Relaxed crystal structures

ScIn2Se4 (R-3m), relaxed in vdW-DF-cx:
{"group": "R-3m", "cell": {"a": 4.02, "c": 40.621}, "sites": [["Sc", "3a", 0, 0, 0], ["In", "6c", 0, 0, 0.2328], ["Se", "6c", 0, 0, 0.1321], ["Se", "6c", 0, 0, 0.2981]]}

ScAl2Se4 (R-3m), relaxed in vdW-DF-cx:
{"group": "R-3m", "cell": {"a": 3.811, "c": 39.72}, "sites": [["Sc", "3a", 0, 0, 0], ["Al", "6c", 0, 0, 0.2351], ["Se", "6c", 0, 0, 0.1263], ["Se", "6c", 0, 0, 0.2944]]}

K2La2Se3 (R-3m), relaxed in vdW-DF-cx:
{"group": "R-3m", "cell": {"a": 4.322, "c": 45.743}, "sites": [["Se", "3a", 0, 0, 0], ["K", "6c", 0, 0, 0.1196], ["Se", "6c", 0, 0, 0.2584], ["La", "6c", 0, 0, 0.3712]]}

Cs2La2Te3 (R-3m), relaxed in vdW-DF-cx:
{"group": "R-3m", "cell": {"a": 4.628, "c": 51.707}, "sites": [["Te", "3a", 0, 0, 0], ["Cs", "6c", 0, 0, 0.1181], ["Te", "6c", 0, 0, 0.2633], ["La", "6c", 0, 0, 0.3683]]}

Cs2La2GeTe2 (R-3m), relaxed in vdW-DF-cx:
{"group": "R-3m", "cell": {"a": 4.556, "c": 51.887}, "sites": [["Ge", "3a", 0, 0, 0], ["Cs", "6c", 0, 0, 0.1161], ["Te", "6c", 0, 0, 0.2637], ["La", "6c", 0, 0, 0.3663]]}

Cs4Au3 (R-3m), relaxed in vdW-DF-cx:
{"group": "R-3m", "cell": {"a": 5.083, "c": 49.799}, "sites": [["Au", "3a", 0, 0, 0], ["Cs", "6c", 0, 0, 0.1212], ["Au", "6c", 0, 0, 0.2502], ["Cs", "6c", 0, 0, 0.3737]]}
